Relaxed structures: FrHO

In FrHO, a fraction x of the Fr atoms was replaced by Cs. Every composition used one cell of 12 atoms with 4 of these sites, and the atoms and the lattice relaxed.

FrHO (Cmc21), relaxed in HSE06:
{"group": "Cmc2_1", "cell": {"a": 4.498, "b": 12.08, "c": 4.63}, "sites": [["Fr", "4a", 0, 0.1393, 0.9777], ["H", "4a", 0, 0.4565, 0.8904], ["O", "4a", 0, 0.396, 0.0257]]}

FrHO (Cmc21), relaxed in r2SCAN+D3(BJ)-ATM:
{"group": "Cmc2_1", "cell": {"a": 4.388, "b": 11.709, "c": 4.571}, "sites": [["Fr", "4a", 0, 0.1389, 0.9924], ["H", "4a", 0, 0.4659, 0.8727], ["O", "4a", 0, 0.4096, 0.0287]]}

Fr3CsH4O4 (P1), relaxed in PBEsol:
12
Lattice="2.1766 -5.7061 0.0009 4.3516 -0.0013 4.4541 -4.352 -0.0002 4.4544" pbc="T T T"
Cs 2.177 -4.157 2.2
O 2.161 -0.983 2.384
H 4.353 -5.375 3.841
H -0.001 -5.362 3.851
Fr -0.001 -1.597 4.438
Fr 4.353 -1.599 4.437
O -0.006 -4.741 4.626
O 4.357 -4.74 4.602
H -2.185 -0.349 6.075
H 2.185 -0.304 6.061
Fr 2.175 -4.115 6.665
O 2.193 -0.924 6.836

Fr3CsH4O4 (P1), relaxed in r2SCAN:
12
Lattice="2.1977 -5.8381 -0.0022 4.3935 0.001 4.5933 -4.3945 0.0021 4.5943" pbc="T T T"
Cs 2.198 -4.25 2.244
O 2.181 -1.114 2.435
H 0 -5.405 4.022
H 4.393 -5.425 4.009
Fr -0.005 -1.624 4.549
Fr 4.399 -1.625 4.55
O -0.009 -4.758 4.746
O 4.394 -4.752 4.708
H -2.205 -0.445 6.326
H 2.206 -0.381 6.296
Fr 2.197 -4.21 6.845
O 2.218 -1.021 7.025

FrCsH2O2 (Cm), relaxed in HSE06:
{"group": "Cm", "cell": {"a": 11.873, "b": 4.451, "c": 4.578, "beta": 90.01}, "sites": [["Cs", "2a", 0.1386, 0, 0.0202], ["Fr", "2a", 0.3603, 0.5, 0.5181], ["H", "2a", 0.042, 0.5, 0.612], ["H", "2a", 0.4582, 0, 0.1143], ["O", "2a", 0.1032, 0.5, 0.4739], ["O", "2a", 0.3978, 0, 0.9738]]}

FrCsH2O2 (Cm), relaxed in PBEsol:
{"group": "Cm", "cell": {"a": 11.321, "b": 4.334, "c": 4.432, "beta": 90.02}, "sites": [["Cs", "2a", 0.1363, 0, 0.9954], ["Fr", "2a", 0.3591, 0.5, 0.4975], ["H", "2a", 0.0301, 0.5, 0.3631], ["H", "2a", 0.4721, 0, 0.8614], ["O", "2a", 0.0859, 0.5, 0.5357], ["O", "2a", 0.4165, 0, 0.0346]]}

FrCsH2O2 (Cm), relaxed in r2SCAN:
{"group": "Cm", "cell": {"a": 11.607, "b": 4.371, "c": 4.558, "beta": 90.09}, "sites": [["Cs", "2a", 0.1363, 0, 0.0093], ["Fr", "2a", 0.3596, 0.5, 0.5079], ["H", "2a", 0.0362, 0.5, 0.6258], ["H", "2a", 0.4653, 0, 0.1276], ["O", "2a", 0.0937, 0.5, 0.4715], ["O", "2a", 0.4089, 0, 0.9703]]}

FrCsH2O2 (Cm), relaxed in r2SCAN+D3(BJ)-ATM:
{"group": "Cm", "cell": {"a": 11.523, "b": 4.344, "c": 4.527, "beta": 90.08}, "sites": [["Cs", "2a", 0.3632, 0.5, 0.9935], ["Fr", "2a", 0.1407, 0, 0.4944], ["H", "2a", 0.0331, 0.5, 0.8703], ["H", "2a", 0.4654, 0, 0.3718], ["O", "2a", 0.0897, 0.5, 0.0294], ["O", "2a", 0.4078, 0, 0.5282]]}

FrCs3H4O4 (P1), relaxed in PBEsol:
12
Lattice="2.1611 -5.6048 0 4.3206 -0.0006 4.4152 -4.3209 0.0005 4.4155" pbc="T T T"
Cs 2.162 -4.06 2.193
O 2.144 -1.006 2.363
H 0.001 -5.273 3.811
H 4.32 -5.292 3.798
Cs -0.002 -1.539 4.401
Cs 4.323 -1.541 4.4
O -0.006 -4.65 4.584
O 4.325 -4.648 4.552
H -2.17 -0.361 6.025
H 2.17 -0.309 6.006
Fr 2.159 -4.016 6.616
O 2.18 -0.935 6.776

FrCs3H4O4 (P1), relaxed in r2SCAN:
12
Lattice="2.1775 -5.7543 0.0013 4.3524 -0.0021 4.5341 -4.3533 -0.0004 4.535" pbc="T T T"
Cs 2.177 -4.175 2.234
O 2.16 -1.131 2.397
H 4.352 -5.365 3.951
H 0.001 -5.342 3.964
Cs -0.007 -1.582 4.5
Cs 4.36 -1.583 4.499
O 4.352 -4.686 4.645
O -0.008 -4.694 4.687
H -2.184 -0.446 6.246
H 2.185 -0.377 6.21
Fr 2.178 -4.129 6.771
O 2.199 -1.032 6.927

CsHO (Cmc21), relaxed in HSE06:
{"group": "Cmc2_1", "cell": {"a": 4.402, "b": 11.695, "c": 4.511}, "sites": [["Cs", "4a", 0, 0.1389, 0.9853], ["H", "4a", 0, 0.4596, 0.8838], ["O", "4a", 0, 0.3976, 0.0247]]}

CsHO (Cmc21), relaxed in r2SCAN+D3(BJ)-ATM:
{"group": "Cmc2_1", "cell": {"a": 4.308, "b": 11.341, "c": 4.471}, "sites": [["Cs", "4a", 0, 0.1386, 0.9966], ["H", "4a", 0, 0.4665, 0.8701], ["O", "4a", 0, 0.4073, 0.0271]]}
